Relaxed structures from a DFT study of a Si dangling bond (backed by three N) near the interface of Si3N4 on the polar faces of Al0.25Ga0.75N

They can include metastable forms and reference structures, such as a clean host or a free molecule. Learned potentials proposed many of the starting structures, and made any amorphous part.

A reaction's end (Al20ClGa55H21N146Si50, net moment 1 μB), relaxed in r2SCAN:
293
Lattice="11.4786 0 0 -0.4415 11.4701 0 -0.3003 -0.2072 23.7841" pbc="T T T"
H 5.223 8.153 0.044
H 7.29 10.276 0.02
N 10.195 1.203 0.477
N 0.046 6.636 0.533
N 9.181 4.408 0.678
N 6.989 1.976 0.788
N 3.836 2.709 0.831
N 0.757 3.523 0.836
N 6.104 4.984 0.807
N 10.556 9.684 0.822
N 4.301 11.077 0.771
N 1.631 0.421 0.946
N 8.297 7.373 0.932
N 2.117 8.915 0.872
N 3.108 5.798 0.997
N 7.47 10.415 1.004
N 5.219 8.087 1.059
Ga 8.742 2.495 1.245
Ga 10.138 7.859 1.33
Al 9.246 10.97 1.314
Ga 6.536 0.266 1.417
Ga 3.357 0.89 1.435
Al 0.401 1.682 1.356
Ga 5.682 3.158 1.442
Ga 10.959 4.876 1.397
Ga 1.792 7.061 1.378
Al 0.827 10.196 1.421
Ga 2.579 4.079 1.467
Ga 7.852 5.57 1.463
Al 4.777 6.276 1.478
Ga 6.992 8.639 1.585
Ga 3.875 9.364 1.559
N 9.224 10.941 3.234
N 0.356 1.758 3.272
N 8.789 2.515 3.254
N 10.966 4.847 3.31
N 10.103 7.842 3.293
N 0.853 10.081 3.331
N 6.525 0.203 3.37
N 3.489 0.956 3.384
N 5.66 3.312 3.382
N 2.575 4.052 3.412
N 7.828 5.546 3.381
N 4.828 6.321 3.397
N 1.736 7.116 3.379
N 6.957 8.616 3.487
N 3.883 9.336 3.473
Ga 1.681 0.448 3.924
Ga 10.097 1.242 3.944
Ga 7.001 2.006 3.942
Al 3.041 5.828 3.93
Ga 10.541 9.651 3.934
Ga 3.897 2.75 4.003
Ga 0.802 3.518 3.97
Ga 9.206 4.284 3.957
Al 6.089 5.052 3.99
Ga -0.032 6.61 3.994
Ga 8.338 7.341 3.992
Al 5.214 8.081 4.026
Al 2.125 8.86 4.015
Ga 7.456 10.44 3.983
Ga 4.343 11.155 4.054
N 1.692 0.462 5.896
N 10.097 1.228 5.896
N 6.989 1.956 5.91
N 3.892 2.75 5.94
N 0.773 3.544 5.923
N 9.254 4.298 5.905
N 6.108 5.04 5.871
N 2.996 5.843 5.856
N -0.033 6.557 5.945
N 8.338 7.358 5.925
N 5.189 8.129 5.905
N 2.155 8.853 5.912
N 10.532 9.652 5.885
N 7.421 10.459 5.932
N 4.368 11.136 6
Al 6.547 0.214 6.544
Ga 8.763 2.498 6.518
Ga 5.669 3.257 6.541
Ga 2.567 4.052 6.529
Al 10.982 4.802 6.526
Ga 7.875 5.555 6.505
Ga 4.772 6.319 6.523
Al 1.718 7.094 6.498
Ga 10.114 7.874 6.538
Ga 6.976 8.643 6.509
Al 3.89 9.367 6.528
Ga 9.21 10.917 6.548
Ga 3.449 0.965 6.574
Ga 0.383 1.739 6.562
Ga 0.826 10.148 6.557
N 6.536 0.216 8.444
N 10.991 4.79 8.42
N 7.827 5.553 8.437
N 1.725 7.095 8.385
N 3.92 9.33 8.416
N 3.419 1.002 8.532
N 0.416 1.701 8.532
N 8.758 2.502 8.457
N 5.63 3.283 8.496
N 2.609 4.006 8.488
N 4.827 6.315 8.48
N 10.107 7.912 8.477
N 6.945 8.626 8.451
N 0.844 10.194 8.527
N 9.212 10.916 8.497
Ga 9.2 4.312 9.032
Ga -0.039 6.602 9.029
Ga 8.315 7.36 9.015
Al 5.221 8.091 9.03
Ga 10.087 1.236 9.114
Ga 6.981 1.999 9.096
Al 3.897 2.757 9.106
Ga 0.84 3.517 9.136
Al 6.106 5.032 9.052
Ga 3.02 5.815 9.092
Ga 2.152 8.858 9.114
Ga 7.428 10.408 9.087
Ga 4.307 11.134 9.068
Al 1.716 0.455 9.175
Ga 10.559 9.694 9.194
N 6.127 5.002 10.944
N -0.018 6.642 10.948
N 8.342 7.382 10.922
N 5.209 8.088 10.915
N 3.902 2.765 11.003
N 9.193 4.314 10.953
N 2.963 5.842 11.036
N 7.43 10.412 11.046
N 4.26 11.05 11.006
N 1.686 0.456 11.099
N 10.068 1.297 11.056
N 7.039 1.983 11.064
N 0.816 3.495 11.134
N 2.178 8.807 11.079
N 10.557 9.757 11.209
Ga 10.966 4.868 11.527
Ga 6.463 0.169 11.583
Al 8.786 2.58 11.58
Ga 5.669 3.231 11.63
Ga 7.859 5.621 11.581
Ga 4.781 6.274 11.553
Ga 10.098 7.902 11.598
Ga 6.982 8.597 11.559
Al 3.927 9.269 11.605
Ga 3.476 0.97 11.712
Al 0.35 1.707 11.657
Al 1.669 7.071 11.672
Ga 2.602 4.058 11.778
Ga 9.13 11.027 11.758
Ga 0.942 10.118 11.868
H 0.221 1.504 13.233
H 3.731 1.132 13.291
N 6.088 0.013 13.411
N 8.942 2.949 13.384
N 5.002 6.112 13.449
N 6.977 8.283 13.444
N 10.79 5.204 13.451
N 8.071 5.772 13.495
N 1.391 7.154 13.541
N 9.991 7.82 13.488
N 2.948 4.276 13.649
N 4.056 8.697 13.55
N 5.572 3.146 13.719
N 9.019 0.001 13.797
N 1.57 9.835 13.807
H 6.544 3.397 13.94
H -0.02 4.537 13.87
Si 9.145 4.569 13.933
H 4.259 9.63 13.946
Si 8.394 7.417 13.998
Si 5.487 7.62 14.035
Si -0.216 6.845 14.109
Si 4.55 4.657 14.203
H 0.432 2.646 14.284
Si 2.379 8.347 14.306
Si 5.594 1.347 14.435
H 9.316 10.975 14.352
Si 6.952 11.192 14.471
Si 8.834 1.725 14.563
N 0.543 3.385 14.992
N 7.253 1.391 15.134
Si 2.164 3.894 15.107
Si 0.89 10.608 15.1
N 1.52 0.809 15.369
N 10.664 10.652 15.526
N 9.198 4.323 15.601
N 3.362 2.737 15.697
N 5.689 7.657 15.746
N 8.465 7.862 15.702
N 4.652 0.467 15.758
N 10.087 1.837 15.769
N 6.58 10.181 15.767
N 4.703 4.833 15.934
N -0.386 6.797 15.859
Si 10.612 3.458 16.021
N 2.799 8.048 15.992
Si -0.104 0.812 16.13
Si 3.018 1.177 16.136
H 9.043 5.118 16.207
N 1.94 5.253 16.226
Si 7.037 8.598 16.274
Si 9.804 7.59 16.74
Si 4.364 7.931 16.729
N 1.281 10.027 16.739
Si 4.53 3.344 16.829
Si 5.264 10.865 16.759
H 6.416 2.071 16.907
Si 3.43 5.389 17.032
Si 0.495 5.754 16.992
Si -0.368 10.203 17.145
Si 2.505 9.167 17.438
N 4.239 9.58 17.361
N 11.074 4.21 17.46
N 5.691 2.368 17.567
H 6.816 6.048 17.669
N 2.598 1.35 17.787
N 10.299 8.92 17.786
N -0.142 0.321 17.855
N 9.4 6.434 17.928
N 4.04 6.698 17.921
N 6.859 0.127 18.009
N 3.477 4.003 18.039
N 7.106 8.79 17.98
H 2.044 0.61 18.192
N 0.604 6.746 18.428
H 8.76 2.137 18.481
Si 7.927 5.996 18.633
Si 7.384 10.376 18.716
Si 2.659 2.734 18.787
Si 10.066 3.889 18.9
Si 5.924 1.274 18.986
N 9.645 2.209 18.978
N 8.357 4.433 19.187
Si 10.567 6.516 19.214
N 2.098 8.852 19.172
Si 10.369 0.69 19.273
N 8.985 10.681 19.353
Si 6.507 8.15 19.523
Si 10.108 9.3 19.489
Si 4.274 6.288 19.634
N 4.975 -0.05 19.787
N 1.28 3.028 19.813
Si 1.603 7.27 19.777
N 5.43 4.882 19.95
N 10.926 4.982 19.927
N 3.781 2.319 19.998
N 4.88 7.978 20.002
N 2.566 5.864 20.11
N 7.495 6.882 20.07
N 6.395 2.466 20.211
N 9.894 7.773 20.157
N 6.648 9.771 20.153
Si 7.108 4.031 20.267
N 2.14 0.32 20.36
N -0.029 9.89 20.446
Si 1.716 10.064 20.423
Si 1.121 4.658 20.459
Si 3.773 0.745 20.643
Si 4.896 3.374 20.585
Si 4.785 9.746 20.62
Si 1.129 1.599 20.904
N 10.989 0.938 20.998
H -0.389 10.699 20.968
Si 8.688 7.387 21.309
H 0.147 8.232 21.344
N 0.684 7.365 21.384
N 3.142 9.878 21.506
Si 7.266 10.104 21.756
N 8.367 0.295 22.009
N 7.366 4.258 22.031
N 0.776 4.834 22.177
N 9.538 6.031 22.21
N 8.232 8.773 22.158
N 5.532 10.141 22.24
H 7.562 0.84 22.34
N 4.076 0.93 22.325
N 4.542 3.626 22.266
Si 9.81 1.259 22.37
N 1.679 2.302 22.39
N 10.124 3.037 22.38
Cl 5.503 6.573 22.352
Si -0.164 6.248 22.489
Si 8.975 4.4 22.684
Si 4.05 10.811 22.799
Si 3.43 2.398 22.893
Si 0.382 3.354 22.895
Si 5.83 4.61 22.861
H 2.782 6.75 22.95
H 1.924 8.676 23.637
H 10.202 9.453 23.581
H 7.923 7.313 23.705

A reaction's end (Al20ClGa55H20N146Si50), relaxed in r2SCAN:
292
Lattice="11.4786 0 0 -0.4415 11.4701 0 -0.3003 -0.2072 23.7841" pbc="T T T"
H 5.251 8.172 0.045
H 7.294 10.275 0.022
N 10.197 1.203 0.475
N 0.042 6.633 0.535
N 9.177 4.409 0.678
N 6.989 1.977 0.786
N 3.834 2.712 0.831
N 0.755 3.523 0.835
N 6.102 4.99 0.801
N 10.559 9.682 0.82
N 4.301 11.079 0.771
N 1.633 0.417 0.944
N 8.294 7.375 0.929
N 2.124 8.905 0.855
N 3.106 5.808 0.964
N 7.473 10.418 1.006
N 5.228 8.093 1.059
Ga 8.742 2.496 1.244
Ga 10.137 7.858 1.329
Al 9.249 10.971 1.314
Ga 6.537 0.268 1.416
Ga 3.358 0.892 1.435
Al 0.404 1.682 1.353
Ga 5.682 3.16 1.437
Ga 10.957 4.874 1.396
Ga 1.793 7.053 1.377
Al 0.832 10.19 1.415
Ga 2.583 4.097 1.458
Ga 7.848 5.572 1.46
Al 4.767 6.28 1.467
Ga 6.997 8.643 1.592
Ga 3.877 9.365 1.555
N 9.226 10.941 3.233
N 0.357 1.757 3.269
N 8.789 2.516 3.253
N 10.965 4.847 3.309
N 10.103 7.842 3.292
N 0.856 10.079 3.326
N 6.526 0.204 3.369
N 3.489 0.957 3.383
N 5.66 3.314 3.378
N 2.576 4.055 3.406
N 7.827 5.547 3.379
N 4.826 6.323 3.391
N 1.736 7.117 3.377
N 6.959 8.618 3.491
N 3.883 9.337 3.469
Ga 1.682 0.447 3.921
Ga 10.099 1.244 3.942
Ga 7.001 2.007 3.94
Al 3.041 5.829 3.928
Ga 10.543 9.651 3.931
Ga 3.896 2.753 3.998
Ga 0.804 3.519 3.966
Ga 9.205 4.285 3.955
Al 6.088 5.055 3.986
Ga -0.032 6.61 3.992
Ga 8.339 7.341 3.993
Al 5.214 8.081 4.024
Al 2.126 8.86 4.014
Ga 7.458 10.442 3.984
Ga 4.343 11.156 4.052
N 1.692 0.461 5.893
N 10.097 1.228 5.895
N 6.988 1.957 5.908
N 3.892 2.751 5.937
N 0.774 3.545 5.92
N 9.253 4.299 5.903
N 6.108 5.042 5.868
N 2.996 5.844 5.854
N -0.032 6.558 5.943
N 8.338 7.358 5.925
N 5.189 8.13 5.903
N 2.156 8.853 5.911
N 10.533 9.653 5.883
N 7.421 10.461 5.932
N 4.369 11.136 5.998
Al 6.547 0.216 6.543
Ga 8.763 2.499 6.516
Ga 5.668 3.258 6.538
Ga 2.567 4.053 6.527
Al 10.982 4.802 6.524
Ga 7.875 5.556 6.504
Ga 4.772 6.32 6.521
Al 1.718 7.095 6.497
Ga 10.115 7.875 6.537
Ga 6.976 8.644 6.507
Al 3.89 9.367 6.527
Ga 9.211 10.918 6.547
Ga 3.449 0.966 6.571
Ga 0.384 1.74 6.56
Ga 0.827 10.148 6.555
N 6.536 0.217 8.443
N 10.991 4.791 8.418
N 7.827 5.553 8.436
N 1.725 7.096 8.384
N 3.92 9.331 8.415
N 3.419 1.003 8.53
N 0.417 1.701 8.53
N 8.758 2.503 8.456
N 5.63 3.284 8.494
N 2.61 4.007 8.486
N 4.827 6.315 8.479
N 10.107 7.913 8.476
N 6.945 8.627 8.45
N 0.845 10.194 8.526
N 9.213 10.916 8.496
Ga 9.2 4.312 9.031
Ga -0.039 6.603 9.028
Ga 8.315 7.36 9.014
Al 5.221 8.092 9.029
Ga 10.087 1.237 9.112
Ga 6.981 2 9.095
Al 3.897 2.757 9.105
Ga 0.84 3.517 9.134
Al 6.106 5.033 9.051
Ga 3.02 5.815 9.09
Ga 2.152 8.858 9.113
Ga 7.428 10.409 9.085
Ga 4.307 11.135 9.067
Al 1.716 0.455 9.173
Ga 10.559 9.695 9.193
N 6.127 5.003 10.943
N -0.018 6.642 10.948
N 8.343 7.382 10.922
N 5.209 8.089 10.914
N 3.902 2.765 11.002
N 9.194 4.314 10.952
N 2.963 5.842 11.035
N 7.431 10.413 11.045
N 4.26 11.051 11.005
N 1.686 0.456 11.098
N 10.068 1.297 11.055
N 7.039 1.984 11.063
N 0.816 3.495 11.133
N 2.178 8.807 11.079
N 10.557 9.757 11.209
Ga 10.966 4.868 11.527
Ga 6.463 0.169 11.583
Al 8.786 2.581 11.579
Ga 5.669 3.232 11.629
Ga 7.859 5.622 11.58
Ga 4.781 6.274 11.552
Ga 10.098 7.902 11.598
Ga 6.982 8.598 11.559
Al 3.927 9.269 11.604
Ga 3.476 0.971 11.711
Al 0.35 1.708 11.656
Al 1.669 7.072 11.672
Ga 2.602 4.058 11.777
Ga 9.13 11.027 11.757
Ga 0.942 10.118 11.867
H 0.221 1.505 13.232
H 3.73 1.131 13.29
N 6.089 0.013 13.411
N 8.942 2.949 13.384
N 5.002 6.112 13.449
N 6.978 8.283 13.444
N 10.79 5.204 13.451
N 8.071 5.773 13.495
N 1.391 7.154 13.541
N 9.991 7.82 13.489
N 2.948 4.276 13.648
N 4.056 8.697 13.55
N 5.572 3.146 13.719
N 9.019 0.002 13.797
N 1.569 9.835 13.807
H 6.543 3.397 13.939
H -0.02 4.537 13.871
Si 9.145 4.569 13.933
H 4.259 9.631 13.946
Si 8.394 7.417 13.998
Si 5.487 7.621 14.036
Si -0.215 6.845 14.11
Si 4.55 4.657 14.203
H 0.432 2.646 14.285
Si 2.379 8.347 14.306
Si 5.594 1.347 14.435
H 9.315 10.975 14.352
Si 6.952 11.192 14.471
Si 8.834 1.726 14.563
N 0.542 3.385 14.993
N 7.252 1.391 15.134
Si 2.164 3.894 15.106
Si 0.888 10.607 15.101
N 1.518 0.808 15.367
N 10.663 10.651 15.527
N 9.198 4.324 15.601
N 3.362 2.736 15.696
N 5.689 7.658 15.747
N 8.466 7.862 15.703
N 4.652 0.467 15.758
N 10.086 1.837 15.769
N 6.58 10.182 15.768
N 4.703 4.833 15.933
N -0.386 6.797 15.861
Si 10.611 3.458 16.022
N 2.798 8.048 15.993
Si -0.105 0.811 16.13
Si 3.017 1.176 16.134
H 9.042 5.118 16.207
N 1.939 5.253 16.226
Si 7.037 8.599 16.275
Si 9.803 7.59 16.742
Si 4.364 7.931 16.73
N 1.28 10.026 16.739
Si 4.529 3.344 16.828
Si 5.264 10.866 16.76
H 6.417 2.071 16.909
Si 3.43 5.389 17.032
Si 0.495 5.754 16.994
Si -0.369 10.203 17.147
Si 2.504 9.167 17.438
N 4.238 9.58 17.361
N 11.073 4.21 17.462
N 5.691 2.368 17.569
H 6.814 6.051 17.674
N 2.594 1.349 17.784
N 10.3 8.919 17.789
N -0.143 0.321 17.856
N 9.399 6.436 17.932
N 4.039 6.697 17.92
N 6.859 0.127 18.011
N 3.475 4.002 18.038
N 7.109 8.79 17.982
H 2.038 0.61 18.188
N 0.605 6.746 18.432
H 8.757 2.138 18.486
Si 7.926 5.998 18.637
Si 7.386 10.376 18.718
Si 2.659 2.732 18.784
Si 10.065 3.889 18.903
Si 5.924 1.275 18.988
N 9.644 2.209 18.979
N 8.357 4.435 19.191
Si 10.566 6.514 19.216
N 2.097 8.851 19.174
Si 10.367 0.69 19.274
N 8.986 10.68 19.355
Si 6.508 8.151 19.525
Si 10.111 9.299 19.492
Si 4.275 6.287 19.633
N 4.976 -0.053 19.789
N 1.284 3.027 19.815
Si 1.605 7.269 19.782
N 5.43 4.876 19.942
N 10.928 4.982 19.928
N 3.787 2.312 19.988
N 4.88 7.982 19.993
N 2.568 5.864 20.112
N 7.492 6.882 20.078
N 6.401 2.466 20.215
N 9.9 7.771 20.164
N 6.65 9.771 20.154
Si 7.102 4.039 20.267
N 2.139 0.318 20.358
Si 1.716 10.062 20.424
Si 1.124 4.657 20.46
N -0.029 9.888 20.451
Si 3.772 0.743 20.641
Si 4.897 3.368 20.583
Si 4.785 9.745 20.619
Si 1.128 1.597 20.904
N 10.988 0.939 20.998
H -0.388 10.699 20.97
Si 8.689 7.385 21.312
N 0.705 7.368 21.407
H 0.166 8.234 21.366
N 3.141 9.87 21.509
Si 7.263 10.101 21.759
N 8.366 0.292 22.011
N 7.35 4.289 22.032
N 0.777 4.832 22.178
N 9.539 6.031 22.21
N 8.225 8.767 22.164
N 5.53 10.138 22.241
H 7.561 0.836 22.342
N 4.069 0.925 22.324
N 4.538 3.611 22.261
Cl 5.333 6.551 22.337
Si 9.807 1.259 22.371
N 1.674 2.298 22.391
N 10.114 3.039 22.378
Si -0.163 6.245 22.494
Si 8.966 4.405 22.686
Si 4.048 10.809 22.799
Si 3.425 2.393 22.893
Si 0.377 3.353 22.895
Si 5.807 4.615 22.858
H 1.921 8.685 23.619
H 10.203 9.452 23.579
H 7.92 7.325 23.703

A reaction's end (Al20ClGa55H21N146Si50, net moment 1 μB), relaxed in HSE06:
293
Lattice="11.4786 0 0 -0.4415 11.4701 0 -0.3003 -0.2072 23.7841" pbc="T T T"
H 7.324 10.314 0.025
N 10.2 1.206 0.473
N 0.049 6.641 0.521
N 9.183 4.415 0.668
N 6.094 5.044 0.744
N 6.993 1.994 0.804
N 3.837 2.72 0.817
N 0.749 3.521 0.825
N 10.572 9.694 0.833
N 4.311 11.083 0.766
N 8.319 7.39 0.922
N 2.128 8.927 0.885
N 1.64 0.432 0.961
N 5.302 8.102 0.991
N 7.489 10.443 1.011
Ga 8.747 2.507 1.237
N 3.056 5.785 1.211
Ga 10.146 7.87 1.33
Al 9.262 10.985 1.324
Ga 6.544 0.285 1.417
Ga 3.374 0.893 1.427
Al 0.397 1.681 1.354
Ga 5.693 3.213 1.388
Ga 10.953 4.881 1.385
Ga 7.843 5.588 1.429
Al 4.803 6.319 1.416
Ga 1.733 7.112 1.417
Al 0.841 10.212 1.436
Ga 2.546 3.998 1.487
Ga 3.916 9.348 1.521
Ga 7.032 8.663 1.582
N 8.798 2.525 3.249
N 9.236 10.949 3.241
N 0.361 1.769 3.272
N 5.665 3.334 3.35
N 10.97 4.857 3.301
N 10.112 7.851 3.293
N 0.864 10.091 3.341
N 6.533 0.214 3.369
N 3.5 0.966 3.378
N 2.577 4.057 3.416
N 7.832 5.558 3.357
N 4.833 6.342 3.364
N 1.73 7.128 3.394
N 3.901 9.337 3.443
N 6.97 8.63 3.483
Ga 1.693 0.462 3.919
Ga 10.102 1.253 3.944
Ga 7.003 2.024 3.921
Ga 9.205 4.295 3.945
Al 3.052 5.841 3.924
Ga 10.551 9.657 3.938
Ga 3.917 2.758 3.995
Ga 0.796 3.529 3.975
Al 6.093 5.069 3.966
Ga -0.037 6.614 4.004
Ga 8.342 7.348 3.985
Al 5.226 8.09 4.016
Al 2.144 8.874 4.013
Ga 7.462 10.453 3.983
Ga 4.353 11.157 4.042
N 3.003 5.849 5.847
N 1.698 0.47 5.892
N 10.102 1.235 5.895
N 6.991 1.966 5.895
N 3.899 2.757 5.931
N 0.777 3.552 5.923
N 9.256 4.306 5.896
N 6.111 5.05 5.853
N -0.029 6.564 5.948
N 8.342 7.364 5.919
N 5.197 8.135 5.896
N 2.166 8.86 5.908
N 10.539 9.657 5.887
N 7.427 10.466 5.93
N 4.373 11.14 5.99
Al 6.551 0.223 6.535
Ga 8.764 2.505 6.51
Ga 5.674 3.267 6.531
Ga 2.573 4.058 6.523
Al 10.983 4.807 6.527
Ga 7.877 5.562 6.497
Ga 4.78 6.326 6.515
Al 1.726 7.1 6.493
Ga 10.117 7.881 6.54
Ga 6.981 8.651 6.504
Al 3.9 9.371 6.524
Ga 9.216 10.924 6.548
Ga 3.456 0.971 6.567
Ga 0.388 1.743 6.56
Ga 0.834 10.155 6.552
N 6.539 0.221 8.437
N 10.992 4.792 8.42
N 7.828 5.555 8.431
N 1.728 7.097 8.381
N 6.948 8.629 8.447
N 3.925 9.332 8.413
N 3.425 1.005 8.526
N 0.419 1.704 8.527
N 8.759 2.505 8.451
N 5.633 3.288 8.487
N 2.613 4.011 8.481
N 4.829 6.317 8.472
N 10.108 7.915 8.478
N 0.848 10.195 8.522
N 9.214 10.918 8.496
Ga 9.199 4.312 9.027
Al 6.108 5.035 9.05
Ga -0.037 6.605 9.025
Ga 8.314 7.361 9.014
Al 5.224 8.092 9.027
Ga 10.089 1.239 9.108
Ga 6.982 2.003 9.09
Al 3.9 2.762 9.102
Ga 0.845 3.518 9.131
Ga 3.023 5.818 9.09
Ga 2.156 8.86 9.108
Ga 7.429 10.411 9.084
Ga 4.312 11.136 9.064
Al 1.719 0.457 9.169
Ga 10.562 9.697 9.193
N 9.194 4.312 10.949
N 6.127 5 10.941
N -0.02 6.641 10.946
N 8.341 7.38 10.92
N 5.209 8.084 10.913
N 10.067 1.295 11.049
N 3.902 2.766 11
N 2.963 5.842 11.034
N 7.43 10.41 11.045
N 4.264 11.047 11.002
N 1.687 0.452 11.09
N 7.037 1.981 11.058
N 0.819 3.497 11.125
N 2.177 8.806 11.073
N 10.557 9.755 11.209
Ga 10.966 4.864 11.523
Ga 6.465 0.167 11.587
Al 0.352 1.708 11.644
Al 8.785 2.578 11.573
Ga 5.669 3.229 11.628
Ga 7.859 5.619 11.577
Ga 4.781 6.27 11.555
Ga 10.095 7.9 11.598
Ga 6.98 8.594 11.56
Al 3.925 9.264 11.6
Ga 3.477 0.967 11.702
Al 1.667 7.071 11.672
Ga 2.603 4.058 11.78
Ga 9.129 11.027 11.755
Ga 0.942 10.116 11.865
H 0.234 1.502 13.221
H 3.717 1.126 13.284
N 6.093 0.018 13.417
N 8.938 2.941 13.377
N 10.79 5.195 13.446
N 5.005 6.097 13.45
N 6.97 8.27 13.444
N 8.072 5.763 13.489
N 1.381 7.153 13.542
N 9.98 7.809 13.487
N 4.049 8.682 13.549
N 5.568 3.135 13.727
N 2.945 4.277 13.655
N 9.017 0 13.801
N 1.569 9.829 13.807
H 6.537 3.388 13.944
H -0.023 4.531 13.871
Si 9.147 4.561 13.923
H 4.255 9.613 13.943
Si 8.385 7.405 13.999
Si 5.48 7.608 14.036
Si -0.227 6.836 14.105
Si 4.545 4.648 14.212
H 0.449 2.645 14.295
Si 2.374 8.341 14.309
Si 5.603 1.346 14.446
H 9.315 10.98 14.355
Si 6.952 11.189 14.481
Si 8.837 1.722 14.561
N 0.551 3.386 14.998
N 7.258 1.384 15.143
Si 2.17 3.901 15.121
Si 0.893 10.602 15.102
N 1.524 0.802 15.375
N 10.668 10.652 15.519
N 9.198 4.31 15.588
N 3.364 2.737 15.697
N 5.679 7.649 15.746
N 8.452 7.85 15.703
N 4.655 0.466 15.758
N 10.097 1.834 15.758
N 6.58 10.172 15.775
N 4.692 4.83 15.942
N -0.403 6.781 15.852
Si 10.613 3.454 16.012
N 2.799 8.041 15.998
Si -0.1 0.806 16.128
Si 3.022 1.177 16.137
H 9.037 5.099 16.199
N 1.937 5.247 16.253
Si 7.025 8.584 16.281
Si 9.791 7.575 16.738
Si 4.364 7.922 16.74
N 1.273 10.015 16.736
Si 4.528 3.337 16.831
Si 5.261 10.858 16.763
H 6.407 2.044 16.908
Si 0.475 5.747 16.992
Si 3.43 5.386 17.057
Si -0.376 10.194 17.138
Si 2.501 9.158 17.432
N 4.233 9.572 17.364
N 11.059 4.21 17.453
N 5.682 2.348 17.563
H 6.787 6.046 17.69
N 2.597 1.35 17.785
N 10.279 8.915 17.772
N -0.15 0.309 17.85
N 9.379 6.425 17.929
N 4.05 6.697 17.944
N 6.839 0.111 18.016
N 7.074 8.764 17.996
N 3.495 3.993 18.052
H 2.04 0.612 18.186
N 0.565 6.759 18.41
H 8.744 2.133 18.508
Si 7.91 5.984 18.64
Si 7.36 10.354 18.721
Si 2.668 2.725 18.794
Si 10.053 3.887 18.886
Si 5.902 1.266 18.988
N 9.646 2.205 18.969
N 8.345 4.418 19.172
Si 10.545 6.514 19.215
N 2.1 8.84 19.165
Si 10.361 0.681 19.267
N 8.966 10.674 19.343
Si 10.091 9.297 19.47
Si 6.49 8.118 19.558
Si 4.258 6.274 19.669
Si 1.577 7.258 19.746
N 4.974 -0.063 19.795
N 1.28 3.023 19.806
N 10.914 4.977 19.914
N 3.785 2.299 20.003
N 5.418 4.899 20.024
N 2.519 5.833 20.033
N 7.481 6.849 20.094
N 9.861 7.779 20.149
N 4.882 7.928 20.101
N 6.386 2.467 20.196
N 6.635 9.747 20.162
N 2.13 0.314 20.349
Si 7.117 4.021 20.279
Si 1.109 4.655 20.438
N -0.036 9.884 20.417
Si 1.71 10.057 20.407
Si 3.765 0.721 20.649
Si 4.896 3.36 20.602
Si 4.776 9.735 20.641
Si 1.127 1.598 20.893
H -0.392 10.694 20.937
N 10.987 0.929 20.992
N 0.65 7.349 21.334
Si 8.673 7.368 21.311
H 0.105 8.207 21.283
N 3.137 9.904 21.497
Si 7.254 10.084 21.761
N 8.375 0.268 22.018
N 7.39 4.238 22.012
N 0.758 4.822 22.16
N 9.541 6.026 22.205
N 8.187 8.733 22.177
N 5.527 10.146 22.245
H 7.57 0.822 22.328
N 4.067 0.934 22.328
N 4.555 3.631 22.268
H 5.767 6.147 22.335
Si 9.814 1.246 22.367
N 1.677 2.3 22.382
N 10.125 3.021 22.381
Si -0.171 6.24 22.463
Si 8.976 4.389 22.67
Si 5.821 4.749 22.761
Cl 3.291 6.555 22.842
Si 4.05 10.822 22.795
Si 3.439 2.416 22.873
Si 0.373 3.343 22.878
H 10.232 9.474 23.595
H 7.95 7.363 23.699
H 1.924 8.663 23.653
H 4.995 7.93 23.755
